Relaxed structures: P42/mnm MgF2(100) on I41/amd NbBO4(110)

5 cells of MgF2(100) on 3 of NbBO4(110), with [011] along [001]; the film is strained by +4.4% and −0.3% in the plane and −2.0% along its normal. The learned potential PET-MAD placed the film on the substrate, for up to three pairs of terminations. DFT then relaxed up to 6 Å on each side of the interface, with the rest of the substrate held and the rest of the film rigid, and the same atoms of each slab alone.

The interface (24 B, 80 F, 40 Mg, 24 Nb and 96 O atoms), relaxed in r2SCAN+rVV10:
264
Lattice="2.9009 4.6517 0 -12.6395 4.6517 0 0 0 50.4" pbc="T T F"
O -1.28 1.044 7.399
O -6.161 3.604 7.389
O -0.981 3.604 7.389
O -8.74 5.696 7.399
O -3.56 5.696 7.399
O -8.44 8.256 7.389
B -1.139 2.324 8.143
B -8.599 6.976 8.143
B -3.419 6.976 8.143
Nb -10.05 4.652 8.367
Nb -4.87 4.652 8.367
Nb 0.31 4.652 8.367
O -2.377 2.059 9.006
O -5.095 2.601 9.022
O 0.086 2.601 9.022
O -9.836 6.711 9.006
O -4.656 6.711 9.006
O -7.374 7.253 9.022
O -8.654 4.284 9.73
O -3.474 4.284 9.73
O 1.706 4.284 9.73
O -11.449 5.024 9.723
O -6.269 5.024 9.723
O -1.089 5.024 9.723
B -0.001 0.001 10.515
Nb -3.73 2.327 10.48
Nb 1.45 2.327 10.48
B -7.46 4.652 10.515
B -2.28 4.653 10.515
Nb -6.01 6.979 10.48
O -0.151 1.22 11.288
O -7.304 3.431 11.283
O -2.124 3.431 11.283
O -7.61 5.872 11.288
O -2.43 5.872 11.288
O -9.583 8.082 11.283
O -2.746 1.226 11.899
O -4.712 3.427 11.9
O 0.468 3.427 11.9
O -10.206 5.878 11.899
O -5.025 5.878 11.899
O -6.991 8.079 11.9
Nb -6.32 2.326 12.684
Nb -1.14 2.326 12.684
B -10.05 4.652 12.684
B -4.869 4.652 12.684
B 0.311 4.652 12.684
Nb -8.599 6.978 12.684
O -11.223 4.254 13.47
O -6.043 4.254 13.47
O -0.863 4.254 13.47
O -8.876 5.049 13.47
O -3.696 5.049 13.47
O 1.485 5.049 13.47
O -4.904 1.928 14.096
O 0.277 1.928 14.096
O -2.556 2.723 14.096
O -7.183 6.58 14.096
O -10.015 7.375 14.096
O -4.835 7.375 14.096
Nb 0 0 14.882
B -3.73 2.326 14.882
B 1.45 2.326 14.882
Nb -7.459 4.652 14.882
Nb -2.279 4.652 14.882
B -6.009 6.978 14.882
O -9.069 3.555 15.668
O -3.889 3.555 15.668
O 1.291 3.555 15.668
O -11.03 5.749 15.668
O -5.849 5.749 15.668
O -0.669 5.749 15.668
O -0.98 1.097 16.294
O -6.479 3.555 16.294
O -1.299 3.555 16.294
O -8.44 5.749 16.294
O -3.259 5.749 16.294
O -8.758 8.207 16.294
B -6.32 2.326 17.08
B -1.14 2.326 17.08
Nb -10.05 4.652 17.08
Nb -4.869 4.652 17.08
Nb 0.311 4.652 17.08
B -8.599 6.978 17.08
O -2.313 1.928 17.866
O -5.146 2.723 17.866
O 0.034 2.723 17.866
O -9.773 6.58 17.866
O -4.593 6.58 17.866
O -7.425 7.375 17.866
O -8.633 4.254 18.492
O -3.453 4.254 18.492
O 1.727 4.254 18.492
O -11.466 5.049 18.492
O -6.286 5.049 18.492
O -1.106 5.049 18.492
B 0 0 19.278
Nb -3.73 2.326 19.278
Nb 1.45 2.326 19.278
B -7.459 4.652 19.278
B -2.279 4.652 19.278
Nb -6.009 6.978 19.278
O -7.624 5.882 20.05
O -0.158 1.227 20.06
O -7.302 3.428 20.067
O -2.117 3.426 20.054
O -2.434 5.877 20.066
O -9.584 8.079 20.069
O -2.753 1.228 20.694
O -4.688 3.421 20.72
O 0.47 3.425 20.692
O -10.225 5.865 20.678
O -5.017 5.873 20.707
O -7.011 8.078 20.681
Nb -6.301 2.323 21.505
Nb -1.153 2.34 21.466
B -10.041 4.645 21.452
B -4.846 4.654 21.505
B 0.309 4.654 21.48
Nb -8.61 6.953 21.459
O -8.871 5.039 22.219
O 1.496 5.04 22.25
O -11.229 4.256 22.286
O -6.022 4.26 22.291
O -0.863 4.258 22.262
O -3.673 5.056 22.302
O -7.219 6.59 22.836
O 0.226 1.955 22.911
O -2.52 2.742 22.88
O -10.022 7.297 22.892
O -4.814 7.376 22.869
O -4.921 1.942 22.952
Nb -7.459 4.664 23.645
Nb -9.717 9.266 23.611
B -3.668 2.318 23.728
B 1.408 2.396 23.697
Nb -2.246 4.647 23.709
B -6.032 7.025 23.658
O -9.084 3.622 24.353
O -0.568 5.727 24.408
O -3.781 3.525 24.536
O 1.4 3.644 24.471
O -5.933 5.847 24.476
O -11.319 5.904 24.65
F -8.75 8.261 25.052
F -1.179 3.491 25.235
F -6.638 3.627 25.17
F -8.328 5.708 25.241
F -2.757 5.717 25.411
Mg -10.063 4.661 25.756
Mg -5.002 3.317 26.135
Mg 0.717 2.568 26.185
Mg -0.833 5.183 26.284
Mg -6.458 6.169 26.326
F -6.278 7.975 27.026
F -3.596 2.297 27.097
F 0.708 4.277 27.09
F -4.981 5.076 27.065
F -10.492 6.115 27.064
F -0.687 1.887 27.448
F -6.35 2.78 27.588
F -9.116 8.412 27.629
F -2.087 4.627 27.656
F -7.691 5.606 27.687
Mg -2.244 2.859 28.471
Mg -7.885 3.812 28.499
Mg 2.095 4.77 28.454
Mg -3.625 5.66 28.457
Mg -9.247 6.67 28.499
F -2.363 1.107 29.345
F -5.159 6.672 29.325
F 1.845 2.993 29.367
F -3.776 3.885 29.354
F -9.395 4.846 29.37
F -0.94 3.429 29.839
F -6.58 4.353 29.866
F -12.212 5.32 29.863
F -2.319 6.22 29.851
F -7.94 7.163 29.876
Mg 0.575 2.423 30.745
Mg -5.061 3.353 30.745
Mg -10.697 4.284 30.745
Mg -0.793 5.214 30.745
Mg -6.429 6.144 30.745
F -3.551 2.334 31.633
F 0.717 4.195 31.633
F -4.919 5.125 31.633
F -10.555 6.056 31.633
F -6.287 7.916 31.633
F -0.734 1.869 32.103
F -6.37 2.799 32.103
F -2.101 4.66 32.103
F -7.737 5.59 32.103
F -9.105 8.381 32.103
Mg -2.243 2.888 32.992
Mg -7.879 3.818 32.992
Mg 2.025 4.749 32.992
Mg -3.611 5.679 32.992
Mg -9.247 6.609 32.992
F -2.385 1.116 33.881
F -3.752 3.908 33.881
F -9.388 4.838 33.881
F -5.12 6.699 33.881
F -10.756 7.629 33.881
F -0.935 3.442 34.35
F -6.571 4.372 34.35
F -12.207 5.303 34.35
F -2.303 6.233 34.35
F -7.939 7.164 34.35
Mg 0.575 2.423 35.239
Mg -5.061 3.353 35.239
Mg -10.697 4.284 35.239
Mg -0.793 5.214 35.239
Mg -6.429 6.144 35.239
F -3.551 2.334 36.127
F 0.717 4.195 36.127
F -4.919 5.125 36.127
F -10.555 6.056 36.127
F -6.287 7.916 36.127
F -0.734 1.869 36.597
F -6.37 2.799 36.597
F -2.101 4.66 36.597
F -7.737 5.59 36.597
F -9.105 8.381 36.597
Mg -2.243 2.888 37.486
Mg -7.879 3.818 37.486
Mg 2.025 4.749 37.486
Mg -3.611 5.679 37.486
Mg -9.247 6.609 37.486
F -2.391 1.113 38.378
F -3.759 3.904 38.378
F -9.395 4.835 38.378
F -5.126 6.695 38.378
F -10.762 7.626 38.378
F -0.945 3.435 38.866
F -6.581 4.366 38.866
F -12.217 5.296 38.866
F -2.313 6.227 38.866
F -7.949 7.157 38.866
Mg 0.574 2.423 39.751
Mg -5.062 3.353 39.751
Mg -10.698 4.283 39.751
Mg -0.794 5.214 39.751
Mg -6.43 6.144 39.751
F -3.528 2.348 40.632
F 0.74 4.209 40.632
F -4.896 5.139 40.632
F -10.532 6.069 40.632
F -6.263 7.93 40.632
F -0.646 1.905 41.198
F -6.282 2.835 41.198
F -2.014 4.696 41.198
F -7.65 5.626 41.198
F -9.017 8.417 41.198
Mg -2.304 2.857 42.052
Mg -7.939 3.787 42.052
Mg 1.965 4.717 42.052
Mg -3.671 5.648 42.052
Mg -9.307 6.578 42.052
F -2.136 1.213 43.018
F -3.504 4.004 43.018
F -9.14 4.935 43.018
F -4.871 6.795 43.018
F -10.507 7.726 43.018

The strained slab of P42/mnm MgF2(100) alone (80 F and 40 Mg atoms), relaxed in r2SCAN+rVV10:
120
Lattice="2.9009 4.6517 0 -12.6395 4.6517 0 0 0 32" pbc="T T F"
F -0.706 3.527 7.121
F -6.343 4.457 7.122
F -11.978 5.388 7.121
F -2.074 6.318 7.121
F -7.708 7.25 7.12
Mg 0.511 2.388 8.066
Mg -5.125 3.318 8.067
Mg -10.76 4.248 8.066
Mg -0.857 5.179 8.066
Mg -6.492 6.109 8.066
F -3.459 2.365 8.916
F 0.809 4.226 8.916
F -4.826 5.156 8.915
F -10.462 6.087 8.915
F -6.195 7.947 8.917
F -0.707 1.879 9.492
F -6.343 2.809 9.492
F -2.075 4.67 9.492
F -7.711 5.6 9.492
F -9.078 8.391 9.492
Mg -2.242 2.882 10.36
Mg -7.878 3.812 10.36
Mg 2.026 4.743 10.36
Mg -3.61 5.673 10.36
Mg -9.245 6.604 10.36
F -2.396 1.102 11.247
F -3.763 3.893 11.246
F -9.399 4.824 11.247
F -5.131 6.684 11.247
F -10.767 7.615 11.247
F -0.942 3.431 11.739
F -6.578 4.361 11.739
F -12.214 5.292 11.739
F -2.31 6.222 11.739
F -7.945 7.152 11.739
Mg 0.574 2.415 12.63
Mg -5.062 3.346 12.63
Mg -10.698 4.276 12.63
Mg -0.794 5.206 12.63
Mg -6.43 6.137 12.63
F -3.553 2.327 13.519
F 0.716 4.187 13.519
F -4.92 5.118 13.519
F -10.556 6.048 13.519
F -6.288 7.909 13.519
F -0.735 1.861 13.988
F -6.371 2.791 13.988
F -2.103 4.652 13.988
F -7.739 5.582 13.988
F -9.106 8.373 13.988
Mg -2.244 2.88 14.877
Mg -7.88 3.811 14.877
Mg 2.024 4.741 14.877
Mg -3.612 5.671 14.877
Mg -9.248 6.602 14.877
F -2.386 1.109 15.766
F -3.754 3.9 15.766
F -9.39 4.83 15.766
F -5.121 6.691 15.766
F -10.757 7.621 15.766
F -0.936 3.434 16.235
F -6.572 4.365 16.235
F -12.208 5.295 16.235
F -2.304 6.226 16.235
F -7.94 7.156 16.235
Mg 0.574 2.415 17.124
Mg -5.062 3.346 17.124
Mg -10.698 4.276 17.124
Mg -0.794 5.206 17.124
Mg -6.43 6.137 17.124
F -3.553 2.327 18.012
F 0.716 4.187 18.012
F -4.92 5.118 18.012
F -10.556 6.048 18.012
F -6.288 7.909 18.012
F -0.735 1.861 18.482
F -6.371 2.791 18.482
F -2.103 4.652 18.482
F -7.739 5.582 18.482
F -9.106 8.373 18.482
Mg -2.244 2.88 19.371
Mg -7.88 3.811 19.371
Mg 2.024 4.741 19.371
Mg -3.612 5.671 19.371
Mg -9.248 6.602 19.371
F -2.392 1.105 20.264
F -3.76 3.897 20.264
F -9.396 4.827 20.264
F -5.127 6.688 20.264
F -10.763 7.618 20.264
F -0.947 3.428 20.751
F -6.582 4.358 20.751
F -12.218 5.288 20.751
F -2.314 6.219 20.751
F -7.95 7.149 20.751
Mg 0.573 2.415 21.636
Mg -5.063 3.345 21.636
Mg -10.699 4.276 21.636
Mg -0.795 5.206 21.636
Mg -6.431 6.136 21.636
F -3.529 2.34 22.517
F 0.739 4.201 22.517
F -4.897 5.131 22.517
F -10.533 6.062 22.517
F -6.264 7.923 22.517
F -0.647 1.897 23.084
F -6.283 2.827 23.084
F -2.015 4.688 23.084
F -7.651 5.618 23.084
F -9.018 8.409 23.084
Mg -2.305 2.849 23.938
Mg -7.941 3.779 23.938
Mg 1.964 4.71 23.938
Mg -3.672 5.64 23.938
Mg -9.308 6.57 23.938
F -2.137 1.206 24.904
F -3.505 3.997 24.904
F -9.141 4.927 24.904
F -4.872 6.788 24.904
F -10.508 7.718 24.904
